Relaxed crystal structures

Cs2UO4 (I4/mmm), no spin, relaxed in r2SCAN+rVV10:
{"group": "I4/mmm", "cell": {"a": 4.382, "c": 14.76}, "sites": [["Cs", "4e", 0, 0, 0.3429], ["U", "2a", 0, 0, 0], ["O", "4c", 0, 0.5, 0], ["O", "4e", 0, 0, 0.1304]]}

Ba2Ca2Bi2O (I4/mmm), relaxed in r2SCAN+rVV10:
{"group": "I4/mmm", "cell": {"a": 4.935, "c": 17.819}, "sites": [["Bi", "4e", 0, 0, 0.3721], ["O", "2a", 0, 0, 0], ["Ca", "4c", 0, 0.5, 0], ["Ba", "4e", 0, 0, 0.1639]]}

Sr2Mg2Bi2O (I4/mmm), no spin, relaxed in r2SCAN+rVV10:
{"group": "I4/mmm", "cell": {"a": 4.618, "c": 16.47}, "sites": [["Bi", "4e", 0, 0, 0.373], ["O", "2a", 0, 0, 0], ["Mg", "4c", 0, 0.5, 0], ["Sr", "4e", 0, 0, 0.1581]]}

Ba2Mg2Bi2O (I4/mmm), relaxed in r2SCAN+rVV10:
{"group": "I4/mmm", "cell": {"a": 4.756, "c": 17.316}, "sites": [["Bi", "4e", 0, 0, 0.3819], ["O", "2a", 0, 0, 0], ["Mg", "4c", 0, 0.5, 0], ["Ba", "4e", 0, 0, 0.1577]]}

Ba2Yb2Bi2O (I4/mmm), relaxed in r2SCAN+rVV10:
{"group": "I4/mmm", "cell": {"a": 4.89, "c": 17.79}, "sites": [["Bi", "4e", 0, 0, 0.3751], ["O", "2a", 0, 0, 0], ["Yb", "4c", 0, 0.5, 0], ["Ba", "4e", 0, 0, 0.1658]]}

Li2Ba2OTe2 (I4/mmm), relaxed in r2SCAN+rVV10:
{"group": "I4/mmm", "cell": {"a": 4.817, "c": 16.658}, "sites": [["Te", "4e", 0, 0, 0.373], ["O", "2a", 0, 0, 0], ["Li", "4c", 0, 0.5, 0], ["Ba", "4e", 0, 0, 0.1481]]}
